Relaxed structures: F-43m SiGe(110) on C2/m Al2O3(100)

3 cells of SiGe(110) on 4 of Al2O3(100), with [001] along [001]; the film is strained by +1.4% and −1.0% in the plane and −0.2% along its normal. The learned potential PET-MAD placed the film on the substrate, for up to three pairs of terminations. DFT then relaxed up to 6 Å on each side of the interface, with the rest of the substrate held and the rest of the film rigid, and the same atoms of each slab alone.

The interface (Al64Ge36H6O96Si36), relaxed in r2SCAN+rVV10:
238
Lattice="0 5.6097 0 -11.6114 0 0 0 0 60.48" pbc="T T F"
O -10.16 1.139 7.082
O -7.257 1.139 7.082
O -4.354 1.139 7.082
O -1.451 1.139 7.082
O -10.161 4.311 7.107
O -7.258 4.311 7.107
O -4.355 4.311 7.107
O -1.452 4.311 7.107
Al -8.708 5.534 7.34
Al -5.805 5.534 7.34
Al -2.902 5.534 7.34
Al 0 5.534 7.34
Al -10.159 2.719 7.92
Al -7.256 2.719 7.92
Al -4.354 2.719 7.92
Al -1.451 2.719 7.92
O -8.708 2.703 8.935
O -5.805 2.703 8.935
O -2.902 2.703 8.935
O 0.001 2.703 8.935
O -8.708 5.559 9.159
O -5.805 5.559 9.159
O -2.902 5.559 9.159
O 0.001 5.559 9.159
Al -10.159 5.522 10.126
Al -7.256 5.522 10.126
Al -4.354 5.522 10.126
Al -1.451 5.522 10.126
Al -8.708 2.798 10.817
Al -5.805 2.798 10.817
Al -2.902 2.798 10.817
Al 0.001 2.798 10.817
O -10.159 3.965 10.91
O -7.256 3.965 10.91
O -4.354 3.965 10.91
O -1.451 3.965 10.91
O -10.159 1.454 11.015
O -7.256 1.454 11.015
O -4.353 1.454 11.015
O -1.451 1.454 11.015
O -8.709 2.636 12.763
O -5.806 2.636 12.763
O -2.903 2.636 12.763
O 0 2.636 12.763
O -8.709 0.106 12.891
O -5.806 0.106 12.891
O -2.903 0.106 12.891
O 0 0.106 12.891
Al -10.16 1.284 12.933
Al -7.257 1.284 12.933
Al -4.354 1.284 12.933
Al -1.451 1.284 12.933
Al -8.709 4.162 13.701
Al -5.806 4.162 13.701
Al -2.903 4.162 13.701
Al 0 4.162 13.701
O -10.16 4.113 14.683
O -7.257 4.113 14.683
O -4.354 4.113 14.683
O -1.451 4.113 14.683
O -10.16 1.406 14.792
O -7.257 1.406 14.792
O -4.354 1.406 14.792
O -1.451 1.406 14.792
Al -8.709 1.357 15.774
Al -5.806 1.357 15.774
Al -2.903 1.357 15.774
Al 0 1.357 15.774
Al -10.16 4.235 16.542
Al -7.257 4.235 16.542
Al -4.354 4.235 16.542
Al -1.451 4.235 16.542
O -8.709 5.413 16.583
O -5.806 5.413 16.583
O -2.903 5.413 16.583
O 0 5.413 16.583
O -8.709 2.883 16.712
O -5.806 2.883 16.712
O -2.903 2.883 16.712
O 0 2.883 16.712
O -10.16 4.061 18.465
O -7.257 4.061 18.465
O -4.354 4.061 18.465
O -1.451 4.061 18.465
O -10.16 1.531 18.593
O -7.257 1.531 18.593
O -4.354 1.531 18.593
O -1.451 1.531 18.593
Al -8.709 2.709 18.635
Al -5.806 2.709 18.635
Al -2.903 2.709 18.635
Al 0 2.709 18.635
Al -10.16 5.587 19.403
Al -7.257 5.587 19.403
Al -4.354 5.587 19.403
Al -1.451 5.587 19.403
O -8.709 5.538 20.385
O -5.806 5.538 20.385
O -2.903 5.538 20.385
O 0 5.538 20.385
O -8.709 2.831 20.494
O -5.806 2.831 20.494
O -2.903 2.831 20.494
O 0 2.831 20.494
Al -10.16 2.782 21.475
Al -7.257 2.782 21.475
Al -4.354 2.782 21.475
Al -1.451 2.782 21.475
Al -8.709 0.05 22.243
Al -5.806 0.05 22.243
Al -2.903 0.05 22.243
Al 0 0.05 22.243
O -10.16 1.228 22.285
O -7.257 1.228 22.285
O -4.354 1.228 22.285
O -1.451 1.228 22.285
O -10.16 4.308 22.413
O -7.257 4.308 22.413
O -4.354 4.308 22.413
O -1.451 4.308 22.413
O -8.708 5.46 24.135
O -8.708 2.953 24.22
O -5.771 5.483 24.177
O -2.903 5.509 24.221
O -0.034 5.483 24.177
O -5.768 2.973 24.301
O -2.903 2.965 24.336
O -0.037 2.973 24.3
Al -10.166 4.121 24.319
Al -7.251 4.121 24.319
Al -4.333 4.151 24.383
Al -1.472 4.151 24.382
Al -8.708 1.398 24.998
Al -5.777 1.411 25.082
Al -0.029 1.411 25.082
Al -2.903 1.432 25.191
O -10.15 1.342 25.968
O -7.267 1.342 25.968
O -4.374 1.409 26.15
O -1.431 1.409 26.15
O -10.162 4.196 26.155
O -7.254 4.196 26.155
O -4.298 4.247 26.325
O -1.507 4.247 26.325
Al -8.708 4.165 27.137
Al -11.582 4.141 27.187
Al -5.835 4.141 27.186
Al -2.902 4.494 27.388
Al -10.09 1.331 27.782
Al -7.327 1.331 27.782
O -8.708 2.588 27.925
O -11.479 0.066 28.049
O -8.708 0.108 27.968
O -5.938 0.066 28.049
Al -4.595 1.284 28.037
Al -1.21 1.285 28.037
O -11.496 2.58 27.992
O -5.92 2.58 27.992
O -2.902 0.534 28.092
O -2.902 3.473 28.822
Si -2.901 3.169 30.498
Ge -4.793 1.744 30.627
Ge -1.01 1.744 30.627
Ge -8.706 1.679 30.706
Si -10.662 2.893 31.23
Si -6.751 2.893 31.231
Ge -2.901 4.631 32.463
Si -4.782 0.473 32.641
Si -1.02 0.473 32.641
Si -8.707 0.418 32.734
Ge -10.684 4.719 32.688
Ge -6.729 4.72 32.688
Si -2.901 3.289 34.524
Ge -4.801 1.839 34.6
Ge -1.001 1.838 34.6
Ge -8.707 1.85 34.626
Si -10.664 3.225 34.61
Si -6.749 3.225 34.61
Si -8.707 0.446 36.548
Si -4.836 0.446 36.548
Si -0.966 0.446 36.548
Ge -10.642 4.648 36.548
Ge -6.772 4.648 36.548
Ge -2.901 4.648 36.548
Ge -8.707 1.843 38.499
Ge -4.836 1.843 38.499
Ge -0.966 1.843 38.499
Si -10.642 3.251 38.499
Si -6.772 3.251 38.499
Si -2.901 3.251 38.499
Si -8.707 0.446 40.451
Si -4.836 0.446 40.451
Si -0.966 0.446 40.451
Ge -10.642 4.648 40.451
Ge -6.772 4.648 40.451
Ge -2.901 4.648 40.451
Ge -8.707 1.843 42.402
Ge -4.836 1.843 42.402
Ge -0.966 1.843 42.402
Si -10.642 3.251 42.402
Si -6.772 3.251 42.402
Si -2.901 3.251 42.402
Si -8.707 0.446 44.353
Si -4.836 0.446 44.353
Si -0.966 0.446 44.353
Ge -10.642 4.648 44.353
Ge -6.772 4.648 44.353
Ge -2.901 4.648 44.353
Ge -8.707 1.843 46.304
Ge -4.836 1.843 46.304
Ge -0.966 1.843 46.304
Si -10.642 3.251 46.305
Si -6.772 3.251 46.305
Si -2.901 3.251 46.305
Si -8.704 0.444 48.254
Si -4.834 0.444 48.254
Si -0.963 0.444 48.254
Ge -10.638 4.647 48.252
Ge -6.768 4.647 48.252
Ge -2.897 4.647 48.252
Ge -8.699 1.842 50.2
Ge -4.829 1.842 50.2
Ge -0.958 1.842 50.2
Si -10.636 3.244 50.2
Si -6.766 3.244 50.2
Si -2.895 3.244 50.2
Si -8.699 0.426 52.122
Si -4.829 0.426 52.122
Si -0.958 0.426 52.122
Ge -10.634 4.668 52.106
Ge -6.764 4.668 52.106
Ge -2.893 4.668 52.106
H -8.693 1.287 53.343
H -4.822 1.287 53.343
H -0.952 1.287 53.343
H -10.636 3.793 53.371
H -6.765 3.793 53.371
H -2.895 3.793 53.371

The strained slab of F-43m SiGe(110) alone (Ge36H6Si36), relaxed in r2SCAN+rVV10:
78
Lattice="0 5.6097 0 -11.6114 0 0 0 0 36" pbc="T T F"
Ge -8.708 1.585 6.548
Ge -4.838 1.585 6.547
Ge -0.967 1.585 6.548
Si -10.643 2.767 7.307
Si -6.772 2.767 7.307
Si -2.902 2.767 7.307
Si -8.706 0.417 8.702
Si -4.836 0.417 8.702
Si -0.966 0.417 8.702
Ge -10.642 4.625 8.759
Ge -6.771 4.625 8.759
Ge -2.901 4.625 8.759
Ge -8.708 1.764 10.697
Ge -4.838 1.764 10.697
Ge -0.968 1.764 10.697
Si -10.644 3.18 10.713
Si -6.773 3.179 10.713
Si -2.903 3.18 10.713
Si -8.709 0.382 12.665
Si -4.839 0.382 12.665
Si -0.968 0.382 12.665
Ge -10.644 4.584 12.665
Ge -6.774 4.584 12.665
Ge -2.903 4.584 12.665
Ge -8.709 1.779 14.616
Ge -4.839 1.779 14.616
Ge -0.968 1.779 14.616
Si -10.644 3.187 14.616
Si -6.774 3.187 14.616
Si -2.903 3.187 14.616
Si -8.709 0.382 16.567
Si -4.839 0.382 16.567
Si -0.968 0.382 16.567
Ge -10.644 4.584 16.567
Ge -6.774 4.584 16.567
Ge -2.903 4.584 16.567
Ge -8.709 1.779 18.518
Ge -4.839 1.779 18.518
Ge -0.968 1.779 18.518
Si -10.644 3.187 18.518
Si -6.774 3.187 18.518
Si -2.903 3.187 18.518
Si -8.709 0.382 20.47
Si -4.839 0.382 20.47
Si -0.968 0.382 20.47
Ge -10.644 4.584 20.47
Ge -6.774 4.584 20.47
Ge -2.903 4.584 20.47
Ge -8.709 1.779 22.421
Ge -4.839 1.779 22.421
Ge -0.968 1.779 22.421
Si -10.644 3.187 22.421
Si -6.774 3.187 22.421
Si -2.903 3.187 22.421
Si -8.706 0.38 24.37
Si -4.836 0.38 24.37
Si -0.965 0.38 24.37
Ge -10.64 4.582 24.369
Ge -6.77 4.582 24.369
Ge -2.899 4.582 24.369
Ge -8.701 1.778 26.316
Ge -4.831 1.778 26.316
Ge -0.96 1.778 26.316
Si -10.638 3.18 26.317
Si -6.768 3.18 26.317
Si -2.897 3.18 26.317
Si -8.701 0.362 28.239
Si -4.831 0.362 28.239
Si -0.961 0.362 28.239
Ge -10.636 4.604 28.223
Ge -6.766 4.604 28.223
Ge -2.895 4.604 28.223
H -8.695 1.223 29.46
H -4.824 1.223 29.46
H -0.954 1.223 29.46
H -10.638 3.729 29.488
H -6.767 3.729 29.488
H -2.897 3.729 29.488
